Relaxed structures: R-3m KPrS2(0001) on P63/mmc Li3P(0001)

2 cells of KPrS2(0001) on 2 of Li3P(0001), with [1-210] along [11-20]; the film is strained by +0.3% and +0.3% in the plane and −0.3% along its normal. The learned potential PET-MAD placed the film on the substrate, for up to three pairs of terminations. DFT then relaxed up to 6 Å on each side of the interface, with the rest of the substrate held and the rest of the film rigid, and the same atoms of each slab alone.

The interface (6 K, 36 Li, 12 P, 6 Pr and 12 S atoms), relaxed in r2SCAN+rVV10:
72
Lattice="4.221 0 0 0 7.3111 0 0 0 57.6" pbc="T T F"
Li 2.112 1.22 7.152
Li 0.001 4.876 7.152
P 4.22 2.437 8.286
P 2.11 6.093 8.286
Li 0 0 8.399
Li 2.11 3.655 8.399
Li 2.109 1.218 9.575
Li 4.219 4.874 9.575
Li 4.219 2.437 10.811
Li 2.108 6.093 10.811
Li 0 0 12.049
P 2.111 1.219 12.049
Li 2.111 3.656 12.049
P 0 4.874 12.049
Li 0 2.437 13.3
Li 2.111 6.093 13.3
Li 2.111 1.219 14.565
Li 0 4.874 14.565
Li 0 0 15.816
P 0 2.437 15.816
Li 2.111 3.656 15.816
P 2.111 6.093 15.816
Li 2.111 1.219 17.067
Li 0 4.874 17.067
Li 0 2.437 18.331
Li 2.111 6.093 18.331
Li 0 0 19.583
P 2.111 1.219 19.583
Li 2.111 3.656 19.583
P 0 4.874 19.583
Li 0 2.437 20.834
Li 2.111 6.093 20.834
Li 2.111 1.219 22.098
Li 0 4.874 22.098
Li 2.109 3.657 23.298
P 2.109 6.092 23.316
Li 4.22 7.31 23.312
P 4.219 2.434 23.389
Li 2.108 1.241 24.591
Li 4.218 4.862 24.56
Li 2.107 6.086 25.831
Li 4.218 2.461 26.084
Li 2.106 3.69 26.592
Li 4.217 7.27 26.619
P 4.217 4.928 27.018
P 2.106 1.191 27.102
Li 2.104 6.327 28.364
Li 4.215 1.303 28.747
K 2.105 3.602 29.274
S 4.215 2.322 31.047
S 2.104 6.063 31.015
Pr 4.214 4.834 32.549
Pr 2.104 1.121 32.58
S 2.104 3.592 34.084
S 4.214 7.228 34.127
K 4.214 2.363 36.2
K 2.104 6.018 36.2
S 2.103 1.143 38.3
S 4.213 4.798 38.3
Pr 2.104 3.581 39.839
Pr 4.215 7.236 39.839
S 4.215 2.363 41.38
S 2.104 6.018 41.38
K 2.104 1.144 43.478
K 4.214 4.8 43.478
S 2.103 3.612 45.543
S 4.213 7.208 45.547
Pr 4.215 2.344 47.066
Pr 2.104 6.038 47.154
S 2.107 1.172 48.638
S 4.214 4.768 48.71
K 2.106 3.549 50.463

The strained slab of R-3m KPrS2(0001) alone (6 K, 6 Pr and 12 S atoms), relaxed in r2SCAN+rVV10:
24
Lattice="4.221 0 0 0 7.3111 0 0 0 34.56" pbc="T T F"
K 2.101 3.628 6.691
S 4.211 2.399 8.426
S 2.101 5.993 8.497
Pr 2.101 1.121 9.958
Pr 4.212 4.823 10.049
S 4.212 7.271 11.537
S 2.102 3.553 11.554
K 4.214 2.362 13.64
K 2.103 6.017 13.64
S 2.103 1.142 15.74
S 4.213 4.798 15.74
Pr 2.104 3.58 17.279
Pr 4.214 7.235 17.279
S 4.214 2.362 18.821
S 2.104 6.017 18.821
K 2.103 1.143 20.919
K 4.214 4.799 20.919
S 2.103 3.611 22.983
S 4.213 7.207 22.987
Pr 4.214 2.343 24.507
Pr 2.104 6.037 24.595
S 2.107 1.171 26.078
S 4.214 4.767 26.15
K 2.105 3.548 27.904
